Relaxed point defects in BiNa3O4 (P2/c)

Each is one defect in a periodic cell, named by the atoms that it adds and removes. Nearby atoms may have rearranged, and its site needn't be the most stable one. Unless it was free, the lattice is the bulk crystal's, which may come from another functional.

O in place of one Na atom (Bi12Na35O49, charge +1), loosely relaxed in r2SCAN:
96
Lattice="-9.7687 0 -5.3042 7.751 6.6746 -5.3275 7.751 -6.6746 -5.3275" pbc="T T T"
Bi 5.236 0.847 -14.758
O 6.056 -0.537 -13.329
O 3.62 0.759 -13.31
O 3.364 -2.279 -13.117
Na 7.356 0.927 -12.071
Bi 10.175 -0.934 -11.968
Bi 4.326 -0.876 -11.948
Na 1.359 0.845 -11.923
Na 4.183 2.571 -11.913
Na 1.375 4.02 -11.933
Na 1.386 -2.79 -11.841
O 5.31 -2.291 -10.812
O -0.595 4.314 -10.779
O -0.827 -6.081 -10.708
O 5.064 0.722 -10.668
O 2.614 -0.669 -10.622
O 8.444 -0.675 -10.608
O -0.758 0.566 -10.604
O 10.918 0.666 -10.612
O 2.502 -4.355 -10.538
O -0.742 -2.745 -10.549
O 2.373 2.318 -10.467
O 8.24 2.337 -10.509
Na 6.229 -4.098 -9.372
Na 6.263 2.666 -9.353
O -0.289 -3.474 -9.338
Na 3.301 -2.558 -9.293
Na -2.773 -2.479 -9.347
Na 9.219 -2.55 -9.285
Na 6.269 -0.856 -9.321
Na 12.12 -0.87 -9.292
Bi 3.343 0.925 -9.277
Bi 9.187 0.927 -9.349
Na -2.477 4.132 -9.275
Na 3.339 4.132 -9.298
Na 0.446 5.824 -9.315
Na 0.428 -0.985 -9.226
Bi -2.495 0.925 -9.235
Na 0.464 2.689 -9.244
O -1.335 -4.026 -8.509
O 4.319 -4.354 -8.127
O -1.501 2.33 -8.104
O 4.314 2.348 -8.137
O 10.128 2.286 -8.119
O -1.747 -0.691 -7.998
O 4.166 -0.649 -7.981
O 7.451 0.704 -7.995
O 4.114 5.981 -7.995
O 1.668 -6.038 -7.918
O 9.899 -0.724 -7.888
O -4.198 0.687 -7.945
O 1.661 0.691 -7.947
O 7.269 4.284 -7.866
O -4.435 -2.317 -7.782
O 1.433 4.344 -7.797
O 1.538 -2.257 -7.735
O 7.325 -2.341 -7.738
Na 5.294 -5.845 -6.696
Na 8.184 -4.233 -6.7
Na 2.394 -4.109 -6.685
Na 5.269 -2.691 -6.713
Na -0.453 -2.567 -6.679
Bi 8.143 -0.806 -6.68
Na 5.31 4.014 -6.658
Bi -3.452 -0.911 -6.616
Bi 2.478 -0.883 -6.593
Na -0.49 0.857 -6.633
Na 5.286 0.919 -6.628
Na 2.404 2.549 -6.625
Na 8.228 2.532 -6.647
Na -3.42 2.563 -6.625
Na -0.478 3.989 -6.587
Na -6.442 0.883 -6.527
O -2.465 -2.358 -5.515
O 3.42 -2.311 -5.416
O 3.366 4.346 -5.444
O 6.482 5.937 -5.353
O -5.161 -0.693 -5.287
O 0.722 -0.658 -5.283
O 6.499 -0.645 -5.331
O -2.676 0.649 -5.307
O 3.179 0.714 -5.285
O 6.274 -4.381 -5.195
O 0.483 2.338 -5.13
O 6.355 2.319 -5.142
Na 4.315 -4.038 -4.005
Na 1.462 -2.555 -4.012
Na -1.486 -0.902 -4.002
Bi -4.423 0.932 -3.973
Bi 1.431 0.917 -3.964
Na 4.352 2.642 -3.973
Na 4.292 -0.837 -3.9
O 2.384 2.315 -2.778
O 2.194 -0.697 -2.653
O -0.294 0.626 -2.662
Bi 0.47 -0.992 -1.374

O in place of one Na atom (Bi12Na35O49, charge +3), loosely relaxed in r2SCAN:
96
Lattice="-9.7687 0 -5.3042 7.751 6.6746 -5.3275 7.751 -6.6746 -5.3275" pbc="T T T"
Bi 5.174 0.722 -14.772
O 6.052 -0.545 -13.324
O 3.609 0.734 -13.301
O 3.37 -2.282 -13.126
Bi 10.162 -0.931 -11.972
Na 7.356 0.875 -12.013
Na 1.385 4.028 -11.953
Na 1.375 -2.738 -11.862
Bi 4.316 -0.9 -11.947
Na 1.309 0.863 -11.924
Na 4.177 2.572 -11.898
O -0.643 -2.306 -10.826
O 5.304 -2.301 -10.81
O -0.595 4.34 -10.797
O -0.861 -6.071 -10.675
O -0.808 0.687 -10.65
O 5.049 0.705 -10.672
O 2.6 -0.687 -10.603
O 8.451 -0.663 -10.626
O 10.921 0.677 -10.632
O 2.461 -4.352 -10.517
O 2.333 2.308 -10.457
O 8.241 2.348 -10.51
Na 3.392 -2.577 -9.354
Na 0.367 -0.856 -9.356
Na 6.345 -0.851 -9.377
Na 6.248 -4.062 -9.32
Na -2.51 -2.483 -9.342
Na 9.192 -2.536 -9.29
Na 12.024 -0.899 -9.262
Bi -2.503 0.912 -9.288
Bi 3.335 0.914 -9.334
Bi 9.206 0.927 -9.328
Na 6.255 2.625 -9.293
Na 0.387 2.731 -9.317
Na -2.494 4.095 -9.301
Na 3.322 4.132 -9.285
Na 0.46 5.832 -9.325
O 0.175 -3.576 -8.907
O -0.908 -4.002 -8.224
O 4.271 -4.337 -8.126
O 0.985 -2.827 -8.139
O -1.523 2.317 -8.117
O 4.256 2.282 -8.117
O 10.147 2.336 -8.144
O -1.725 -0.697 -7.976
O 4.081 -0.715 -7.978
O 9.912 -0.657 -7.982
O 1.609 0.538 -7.953
O 7.459 0.707 -8.004
O 4.109 5.987 -7.988
O 1.651 -6.038 -7.933
O -4.194 0.667 -7.947
O 7.258 4.3 -7.885
O -4.381 -2.352 -7.823
O 7.271 -2.328 -7.823
O 1.424 4.341 -7.81
Na 5.263 -5.811 -6.667
Na 2.397 -4.202 -6.655
Na 5.284 -2.637 -6.721
Bi 8.186 -0.864 -6.679
Na 5.383 0.921 -6.677
Na -3.406 2.54 -6.651
Na 8.219 2.538 -6.656
Na 8.263 -4.128 -6.604
Bi -3.454 -0.923 -6.63
Na -6.406 0.874 -6.576
Na -0.557 0.859 -6.621
Na 2.372 2.583 -6.635
Na -0.488 3.966 -6.62
Na 5.301 4.027 -6.617
Bi 2.541 -0.69 -6.506
Na -0.485 -2.486 -6.357
O 3.278 -2.341 -5.581
O -2.524 -2.352 -5.451
O 3.336 4.334 -5.454
O 0.758 -0.685 -5.356
O 6.442 5.903 -5.387
O -5.171 -0.691 -5.304
O 6.487 -0.66 -5.336
O -2.7 0.66 -5.301
O 3.22 0.781 -5.226
O 6.321 2.335 -5.152
O 6.385 -4.347 -5.091
O 0.484 2.304 -5.15
Na 1.453 -2.564 -3.985
Bi -4.434 0.901 -3.969
Na 4.349 2.644 -3.975
Na 4.384 -4.069 -3.932
Na -1.596 -0.877 -3.909
Na 4.38 -0.869 -3.937
Bi 1.417 0.966 -3.908
O 2.382 2.346 -2.754
O 2.183 -0.676 -2.695
O -0.301 0.65 -2.639
Bi 0.466 -0.995 -1.388

O in place of one Na atom (Bi12Na35O49, charge -1), loosely relaxed in r2SCAN:
96
Lattice="-9.7687 0 -5.3042 7.751 6.6746 -5.3275 7.751 -6.6746 -5.3275" pbc="T T T"
Bi 5.248 0.912 -14.615
O 5.996 -0.697 -13.289
O 3.511 0.645 -13.285
O 3.318 -2.338 -13.122
Na 7.276 0.877 -12.061
Na 1.249 -2.5 -12.032
Bi 4.277 -0.926 -11.955
Na 1.349 0.874 -11.957
Na 4.249 2.534 -11.963
Na 1.37 4.049 -11.955
Bi 10.137 -0.967 -11.933
O 5.25 -2.325 -10.788
O -0.701 -2.223 -10.845
O -0.594 4.326 -10.78
O -0.818 0.719 -10.658
O 10.898 0.658 -10.65
O -0.839 -6.069 -10.644
O 2.702 -4.425 -10.627
O 2.565 -0.665 -10.622
O 8.415 -0.68 -10.639
O 5.022 0.679 -10.637
O 2.369 2.328 -10.481
O 8.226 2.326 -10.517
O 1.408 -3.879 -10.278
Na 6.241 2.636 -9.364
Na 6.247 -3.978 -9.279
Na -2.454 -2.569 -9.319
Na 3.184 -2.58 -9.299
Na 9.131 -2.54 -9.299
Na 0.445 -1.022 -9.326
Na 12.111 -0.874 -9.323
Na 6.211 -0.847 -9.32
Bi -2.498 0.926 -9.309
Bi 3.318 0.918 -9.294
Bi 9.183 0.933 -9.337
Na 0.412 2.645 -9.311
Na -2.497 4.131 -9.291
Na 3.346 4.104 -9.308
Na 0.424 5.819 -9.297
O 10.135 2.338 -8.152
O 4.304 -4.365 -8.084
O -1.525 2.321 -8.124
O 4.29 2.334 -8.136
O -1.676 -4.373 -8.047
O -1.746 -0.689 -8.001
O 4.095 -0.656 -7.97
O 9.893 -0.648 -8.017
O 1.624 0.7 -7.954
O 7.436 0.725 -8.016
O 1.697 -6.087 -7.926
O 7.206 -2.3 -7.868
O -4.184 0.69 -7.949
O 4.164 5.907 -7.921
O -4.427 -2.321 -7.818
O 1.433 4.321 -7.807
O 7.266 4.328 -7.834
O 1.464 -2.255 -7.721
Na -0.547 -2.778 -6.816
Na 2.351 -4.119 -6.698
Bi 8.136 -0.865 -6.698
Na -0.511 0.841 -6.656
Na -3.336 2.55 -6.688
Na 8.217 2.553 -6.661
Na 5.332 -5.817 -6.614
Na 8.292 -4.111 -6.557
Na 5.294 -2.67 -6.634
Bi -3.451 -0.925 -6.649
Bi 2.413 -0.882 -6.586
Na 5.27 0.906 -6.629
Na 2.37 2.531 -6.627
Na -0.536 4.024 -6.636
Na 5.298 4.017 -6.65
Na -6.506 0.958 -6.47
O -2.478 -2.344 -5.497
O 3.369 -2.307 -5.42
O 3.333 4.311 -5.427
O -5.147 -0.714 -5.288
O 0.686 -0.643 -5.253
O 6.457 -0.631 -5.322
O -2.65 0.637 -5.315
O 3.142 0.715 -5.285
O 6.479 5.969 -5.296
O 6.308 -4.357 -5.166
O 6.297 2.352 -5.152
O 0.449 2.335 -5.147
Na 4.357 -3.981 -3.989
Na 1.431 -2.538 -3.996
Na -1.405 -0.914 -4.04
Na 4.343 -0.832 -3.948
Bi -4.316 0.806 -3.894
Bi 1.404 0.937 -3.945
Na 4.351 2.643 -3.924
O 2.36 2.351 -2.794
O 2.174 -0.658 -2.625
O -0.312 0.674 -2.631
Bi 0.446 -0.936 -1.312

O in place of one Na atom (Bi12Na35O49, charge +2, atomic moments summing to 0.9 μB), loosely relaxed in r2SCAN:
96
Lattice="-9.7687 0 -5.3042 7.751 6.6746 -5.3275 7.751 -6.6746 -5.3275" pbc="T T T"
Bi 5.16 0.743 -14.767
O 6.026 -0.56 -13.33
O 3.583 0.739 -13.314
O 3.369 -2.282 -13.141
Na 7.345 0.909 -12.07
Bi 10.171 -0.935 -11.996
Na 1.455 -2.773 -11.853
Bi 4.301 -0.897 -11.936
Na 1.352 0.857 -11.934
Na 4.169 2.565 -11.908
Na 1.383 4.041 -11.925
O 5.3 -2.307 -10.813
O -0.597 4.334 -10.787
O -0.869 -6.073 -10.676
O 5.041 0.712 -10.688
O 2.589 -0.677 -10.62
O 8.451 -0.65 -10.613
O -0.752 0.533 -10.638
O 10.928 0.68 -10.646
O 2.485 -4.353 -10.542
O 2.359 2.319 -10.472
O 8.238 2.369 -10.549
O -0.525 -2.91 -10.19
Na 6.213 -4.106 -9.388
Na 6.258 -0.843 -9.366
Bi 9.205 0.976 -9.4
Na 3.294 -2.559 -9.282
Na -2.714 -2.494 -9.307
Na 9.222 -2.546 -9.298
Na 12.062 -0.891 -9.3
Bi 3.338 0.939 -9.279
Na 6.264 2.654 -9.338
Na -2.473 4.098 -9.293
Na 3.338 4.135 -9.302
Na 0.451 5.836 -9.324
O -0.154 -3.751 -9.212
Na 0.472 -0.871 -9.21
Bi -2.488 0.905 -9.247
Na 0.465 2.719 -9.246
O -1.207 -4.106 -8.38
O 4.313 -4.346 -8.136
O 7.404 0.778 -8.071
O -1.491 2.313 -8.123
O 10.125 2.303 -8.134
O 4.305 2.358 -8.139
O -1.744 -0.705 -8.009
O 4.145 -0.645 -7.985
O -4.192 0.673 -7.959
O 4.112 5.987 -8.007
O 1.661 -6.034 -7.93
O 9.869 -0.684 -7.925
O 1.662 0.712 -7.938
O 7.27 4.292 -7.88
O -4.423 -2.325 -7.799
O 1.499 -2.24 -7.751
O 1.418 4.35 -7.814
O 7.345 -2.34 -7.716
Bi 8.081 -0.695 -6.781
Na 5.29 -5.829 -6.706
Na 8.212 -4.209 -6.666
Na 2.386 -4.098 -6.716
Na 5.264 -2.658 -6.717
Na 8.235 2.563 -6.657
Na 5.299 4.029 -6.672
Bi -3.457 -0.918 -6.613
Bi 2.455 -0.867 -6.595
Na -6.419 0.869 -6.553
Na -0.497 0.86 -6.629
Na 5.232 0.931 -6.608
Na -3.413 2.552 -6.636
Na 2.383 2.564 -6.635
Na -0.485 3.981 -6.602
Na -0.415 -2.522 -6.548
O -2.471 -2.361 -5.511
O 3.347 4.347 -5.459
O 3.4 -2.308 -5.438
O 6.515 -0.683 -5.352
O 6.437 5.896 -5.385
O -5.165 -0.694 -5.295
O 0.715 -0.65 -5.28
O -2.685 0.653 -5.316
O 3.17 0.727 -5.281
O 6.342 -4.369 -5.151
O 6.367 2.289 -5.16
O 0.475 2.347 -5.129
Na 4.328 -4.011 -4.001
Na 1.459 -2.538 -4.015
Na -1.51 -0.89 -3.984
Bi -4.427 0.928 -3.978
Bi 1.43 0.933 -3.967
Na 4.352 2.636 -3.977
Na 4.284 -0.843 -3.91
O 2.379 2.331 -2.756
O 2.197 -0.678 -2.656
O -0.29 0.642 -2.645
Bi 0.472 -0.988 -1.39

O in place of one Bi atom (Bi11Na36O49, charge -1, atomic moments summing to 1.7 μB), loosely relaxed in r2SCAN:
96
Lattice="-9.7687 0 -5.3042 7.751 6.6746 -5.3275 7.751 -6.6746 -5.3275" pbc="T T T"
O 3.326 -2.367 -13.151
O 6.113 -0.895 -13.057
O 3.344 0.643 -13.103
Na 1.375 -2.631 -11.998
Bi 4.277 -0.886 -12.029
Bi 10.141 -0.909 -11.972
Na 7.145 0.848 -11.995
Na 4.245 2.484 -11.989
Na 1.345 0.838 -11.924
Na 1.385 4.049 -11.926
O -0.601 -2.335 -10.781
O 5.188 -2.32 -10.76
O -0.564 4.309 -10.78
O 10.916 0.684 -10.652
O 2.582 -0.694 -10.565
O 8.435 -0.67 -10.628
O -0.796 0.66 -10.642
O 5.068 0.713 -10.61
O 2.389 -4.37 -10.485
O 2.367 2.34 -10.459
O 8.221 2.316 -10.513
Na 0.333 -4.2 -9.462
Na 12.316 -0.837 -9.42
O -2.494 -5.12 -9.304
Na 6.274 -4.065 -9.321
Na 3.31 -2.562 -9.328
Na 9.202 -2.549 -9.32
Na -2.502 -2.386 -9.305
Na 0.454 -0.887 -9.317
Na 6.268 -0.863 -9.349
Bi -2.495 0.936 -9.301
Bi 3.351 0.916 -9.321
Bi 9.191 0.909 -9.326
Na 6.256 2.622 -9.312
Na 0.417 2.718 -9.308
Na 3.337 4.128 -9.304
Na -2.49 4.204 -9.305
Na 0.23 5.844 -9.224
O -1.777 -4.357 -8.404
O 4.321 -4.365 -8.113
O -1.534 2.326 -8.128
O 4.292 2.328 -8.124
O 10.144 2.308 -8.142
O 1.622 -5.991 -7.973
O -1.72 -0.667 -7.972
O 4.111 -0.686 -7.969
O 9.908 -0.695 -7.985
O -4.196 0.661 -7.965
O 1.641 0.672 -7.965
O 7.468 0.674 -7.988
O 4.095 6.003 -7.998
O 7.357 4.351 -7.889
O 7.248 -2.358 -7.812
O -4.391 -2.337 -7.821
O 1.423 -2.34 -7.812
O 1.427 4.364 -7.817
Na 5.213 -2.502 -6.82
Na 2.4 -4.138 -6.651
Bi 2.395 -0.914 -6.651
Bi 8.212 -0.926 -6.668
Na -6.339 0.837 -6.689
Na -0.507 0.885 -6.66
Na 2.395 2.548 -6.651
Na 8.236 2.568 -6.656
Na 5.353 4.026 -6.679
Na 5.4 -5.847 -6.626
Na 8.297 -4.187 -6.635
Bi -3.429 -0.925 -6.642
Na 5.291 0.884 -6.644
Na -3.459 2.556 -6.648
Na -0.557 4.014 -6.621
Na -0.412 -2.503 -6.47
O 6.427 5.773 -5.569
O -2.463 -2.357 -5.494
O 3.365 -2.339 -5.489
O -8.328 0.642 -5.507
O 3.357 4.359 -5.486
O -5.123 -0.695 -5.317
O 0.677 -0.682 -5.335
O 6.502 -0.664 -5.334
O -2.688 0.672 -5.314
O 3.143 0.673 -5.336
O 0.492 2.33 -5.178
O 6.315 2.325 -5.174
O 6.557 -4.357 -4.9
Na 1.478 -2.55 -3.976
Na -1.478 -0.865 -3.961
Na 4.333 -0.879 -3.987
Bi -4.409 0.91 -3.973
Bi 1.432 0.918 -3.977
Na 4.367 2.728 -3.993
Na 4.453 -4.208 -3.827
O 2.418 2.343 -2.842
O 2.196 -0.69 -2.733
O -0.285 0.716 -2.692
Bi 0.483 -0.894 -1.27

O in place of one Bi atom (Bi11Na36O49, charge -3), loosely relaxed in r2SCAN:
96
Lattice="-9.7687 0 -5.3042 7.751 6.6746 -5.3275 7.751 -6.6746 -5.3275" pbc="T T T"
O 3.335 -2.398 -13.16
O 6.129 -0.92 -13.058
O 3.27 0.587 -13.011
Bi 4.327 -0.903 -12.052
Na 7.09 0.872 -12.069
Na 4.276 2.451 -12.055
Na 1.4 -2.634 -11.995
Bi 10.142 -0.911 -11.975
Na 1.342 0.812 -11.887
Na 1.363 4.043 -11.94
O -0.58 -2.319 -10.806
O -0.568 4.262 -10.769
O 5.147 -2.34 -10.711
O 10.914 0.676 -10.657
O 8.436 -0.679 -10.631
O -0.802 0.657 -10.64
O 5.09 0.738 -10.586
O 2.368 -4.381 -10.475
O 2.574 -0.705 -10.514
O 8.225 2.297 -10.534
O 2.359 2.354 -10.448
Na 0.203 -4.326 -9.532
O -2.425 -4.963 -9.36
Na 12.382 -0.809 -9.414
Na 6.281 -4.047 -9.294
Na 3.31 -2.552 -9.317
Na 9.204 -2.558 -9.313
Na -2.5 -2.373 -9.304
Na 0.461 -0.898 -9.321
Na 6.23 -0.869 -9.337
Bi -2.496 0.946 -9.303
Bi 3.356 0.907 -9.342
Bi 9.192 0.903 -9.333
Na 6.261 2.628 -9.335
Na 0.413 2.739 -9.292
Na 3.333 4.122 -9.307
Na -2.497 4.229 -9.305
Na 0.162 5.851 -9.213
O -1.748 -4.17 -8.309
O 10.16 2.292 -8.153
O 4.311 -4.375 -8.099
O -1.535 2.323 -8.119
O 4.287 2.329 -8.127
O 1.62 -5.999 -7.972
O -1.723 -0.651 -7.97
O 9.897 -0.699 -7.994
O -4.188 0.663 -7.964
O 1.641 0.683 -7.963
O 7.465 0.678 -7.992
O 4.095 6.003 -7.995
O 4.124 -0.68 -7.943
O 7.392 4.328 -7.92
O 7.241 -2.352 -7.825
O -4.417 -2.308 -7.79
O 1.431 -2.332 -7.811
O 1.432 4.358 -7.815
Na 2.395 -4.132 -6.654
Na 5.258 -2.578 -6.704
Bi 2.391 -0.909 -6.651
Bi 8.207 -0.931 -6.676
Na -6.318 0.809 -6.727
Na -0.5 0.892 -6.657
Na 2.397 2.544 -6.651
Na 8.241 2.565 -6.665
Na 5.376 4.064 -6.698
Na 5.442 -5.803 -6.559
Na -0.476 -2.568 -6.594
Bi -3.425 -0.924 -6.625
Na 5.28 0.89 -6.645
Na -3.452 2.571 -6.631
Na -0.586 4.063 -6.602
Na 8.251 -4.242 -6.543
O -8.225 0.558 -5.606
O 6.412 5.757 -5.576
O -2.458 -2.344 -5.473
O 3.35 -2.336 -5.494
O 3.357 4.36 -5.485
O 0.658 -0.68 -5.361
O -5.111 -0.695 -5.303
O 6.501 -0.651 -5.333
O -2.682 0.68 -5.308
O 3.145 0.682 -5.343
O 0.499 2.331 -5.177
O 6.312 2.323 -5.183
O 6.485 -4.168 -4.969
Na 1.472 -2.559 -3.994
Na -1.445 -0.869 -3.956
Na 4.312 -0.899 -3.986
Bi -4.41 0.909 -3.97
Bi 1.43 0.908 -3.967
Na 4.369 2.752 -4.008
Na 4.562 -4.313 -3.752
O 2.427 2.349 -2.853
O 2.208 -0.711 -2.8
O -0.297 0.733 -2.713
Bi 0.462 -0.919 -1.248

O in place of one Bi atom (Bi11Na36O49, charge -2, atomic moments summing to 0.9 μB), loosely relaxed in r2SCAN:
96
Lattice="-9.7687 0 -5.3042 7.751 6.6746 -5.3275 7.751 -6.6746 -5.3275" pbc="T T T"
O 3.33 -2.375 -13.155
O 6.136 -0.902 -13.063
O 3.333 0.64 -13.065
Bi 4.34 -0.894 -12.054
Na 1.394 -2.62 -11.994
Bi 10.143 -0.918 -11.971
Na 7.128 0.833 -12.004
Na 4.244 2.473 -11.988
Na 1.359 0.825 -11.911
Na 1.378 4.056 -11.927
O -0.602 -2.339 -10.785
O -0.566 4.305 -10.774
O 5.154 -2.337 -10.724
O 10.914 0.682 -10.652
O 8.444 -0.672 -10.617
O -0.801 0.652 -10.64
O 5.091 0.74 -10.589
O 2.384 -4.378 -10.489
O 2.581 -0.69 -10.548
O 8.225 2.308 -10.519
O 2.357 2.355 -10.451
Na 0.311 -4.25 -9.506
Na 12.372 -0.814 -9.416
O -2.494 -5.116 -9.303
Na 6.262 -4.054 -9.331
Na 3.308 -2.554 -9.328
Na 9.211 -2.552 -9.321
Na -2.496 -2.384 -9.305
Na 0.459 -0.889 -9.322
Na 6.247 -0.874 -9.348
Bi -2.495 0.942 -9.302
Bi 3.355 0.909 -9.342
Bi 9.19 0.909 -9.319
Na 6.258 2.625 -9.307
Na 0.404 2.751 -9.305
Na 3.335 4.125 -9.304
Na -2.502 4.231 -9.305
Na 0.176 5.866 -9.206
O -1.773 -4.344 -8.401
O 4.312 -4.371 -8.108
O -1.536 2.321 -8.125
O 4.281 2.324 -8.125
O 10.151 2.3 -8.142
O 1.627 -5.991 -7.971
O -1.722 -0.666 -7.972
O 4.114 -0.683 -7.951
O 9.907 -0.7 -7.982
O -4.193 0.652 -7.967
O 1.642 0.674 -7.966
O 7.464 0.672 -7.984
O 4.089 6.002 -8.009
O 7.382 4.341 -7.907
O 7.246 -2.36 -7.808
O -4.387 -2.339 -7.821
O 1.423 -2.338 -7.812
O 1.43 4.364 -7.817
Na 5.207 -2.508 -6.824
Na 2.398 -4.133 -6.652
Bi 2.393 -0.909 -6.652
Bi 8.214 -0.928 -6.673
Na -6.353 0.829 -6.7
Na -0.498 0.89 -6.663
Na 2.395 2.546 -6.651
Na 8.245 2.568 -6.655
Na 5.371 4.047 -6.677
Na 5.4 -5.851 -6.627
Na 8.301 -4.207 -6.641
Bi -3.431 -0.925 -6.636
Na 5.275 0.889 -6.637
Na -3.457 2.569 -6.644
Na -0.582 4.048 -6.618
Na -0.406 -2.513 -6.476
O 6.4 5.776 -5.568
O -2.458 -2.355 -5.5
O 3.365 -2.339 -5.494
O -8.31 0.639 -5.537
O 3.36 4.361 -5.481
O 0.672 -0.682 -5.35
O -5.122 -0.699 -5.321
O 6.503 -0.667 -5.333
O -2.683 0.672 -5.32
O 3.142 0.675 -5.335
O 0.502 2.329 -5.177
O 6.313 2.319 -5.177
O 6.558 -4.344 -4.905
Na 1.484 -2.546 -3.972
Na -1.466 -0.87 -3.957
Na 4.313 -0.893 -3.981
Bi -4.406 0.909 -3.983
Bi 1.426 0.911 -3.962
Na 4.369 2.746 -3.997
Na 4.478 -4.25 -3.794
O 2.427 2.355 -2.852
O 2.205 -0.687 -2.757
O -0.307 0.741 -2.714
Bi 0.447 -0.892 -1.246

Na in place of one O atom (Bi12Na37O47, charge +1), loosely relaxed in r2SCAN:
96
Lattice="-9.7687 0 -5.3042 7.751 6.6746 -5.3275 7.751 -6.6746 -5.3275" pbc="T T T"
Bi 5.275 1.029 -14.618
O 6.052 -0.766 -13.171
O 3.516 0.644 -13.228
O 3.326 -2.355 -13.132
Na 1.342 -2.643 -12.009
Bi 4.312 -0.953 -11.974
Bi 10.14 -0.935 -11.97
Na 1.424 0.839 -11.98
Na 4.107 2.516 -11.892
Na 1.389 4.002 -11.921
Na 7.196 0.701 -11.826
O -0.578 4.326 -10.797
O -0.686 -6.016 -10.743
O 5.223 -2.347 -10.731
O -0.695 -2.363 -10.607
O 2.597 -0.682 -10.6
O 8.455 -0.729 -10.587
O -0.807 0.676 -10.639
O 5.063 0.696 -10.629
O 10.886 0.656 -10.646
O 2.452 -4.398 -10.548
O 8.235 2.238 -10.45
O 2.352 2.31 -10.443
Na 0.492 -4.396 -9.645
Na -3.046 -2.442 -9.609
Na 0.578 -0.73 -9.444
Na 6.244 -4.031 -9.336
Na 3.308 -2.573 -9.331
Na 9.18 -2.555 -9.301
Na 6.234 -0.898 -9.268
Na 12.176 -0.877 -9.338
Bi 3.358 0.906 -9.298
Bi 9.202 0.853 -9.27
Bi -2.533 0.983 -9.32
Na 0.406 2.673 -9.286
Na 3.309 4.104 -9.282
Na -2.482 4.176 -9.286
Na 0.355 5.759 -9.268
Na 6.283 2.48 -9.212
Na -0.862 -2.551 -8.303
O 4.271 -4.381 -8.154
O -1.551 2.336 -8.122
O 4.293 2.325 -8.122
O 10.159 2.27 -8.118
O 1.607 -6.01 -8.002
O 4.068 -0.71 -7.975
O -1.795 -0.635 -8.045
O -4.228 0.671 -7.976
O 1.633 0.678 -7.959
O 7.48 0.657 -7.973
O 4.095 5.972 -8
O 9.932 -0.743 -7.911
O 7.297 4.363 -7.851
O -4.42 -2.354 -7.835
O 7.261 -2.328 -7.776
O 1.425 4.341 -7.809
O 1.269 -2.308 -7.745
Na 5.198 -2.734 -6.78
Na 5.313 -5.83 -6.666
Na 2.356 -4.16 -6.67
Na 8.164 -4.145 -6.673
Bi -3.455 -0.922 -6.676
Na -6.313 0.825 -6.721
Na 8.231 2.553 -6.655
Bi 2.37 -0.896 -6.637
Bi 8.203 -0.921 -6.609
Na -0.545 0.874 -6.648
Na 5.237 0.893 -6.615
Na -3.449 2.544 -6.64
Na 2.373 2.549 -6.632
Na -0.564 4.028 -6.632
Na 5.331 4.021 -6.644
Na -0.207 -2.534 -5.855
O -2.398 -2.396 -5.662
O 3.306 -2.337 -5.49
O 3.366 4.351 -5.477
O 6.457 -0.566 -5.365
O 6.195 -4.329 -5.259
O -5.135 -0.738 -5.316
O 0.685 -0.636 -5.278
O -2.684 0.62 -5.328
O 3.131 0.69 -5.326
O 6.59 6.083 -5.26
O 0.465 2.338 -5.155
O 6.297 2.39 -5.186
Na 4.292 -4.141 -4.047
Na 4.264 -0.84 -3.976
Bi -4.399 0.875 -3.997
Bi 1.428 0.949 -3.974
Na 4.344 2.71 -3.985
Na 1.571 -2.573 -3.864
Na -1.541 -0.858 -3.926
O 2.39 2.349 -2.796
O 2.205 -0.673 -2.7
O -0.281 0.675 -2.662
Bi 0.508 -0.906 -1.322
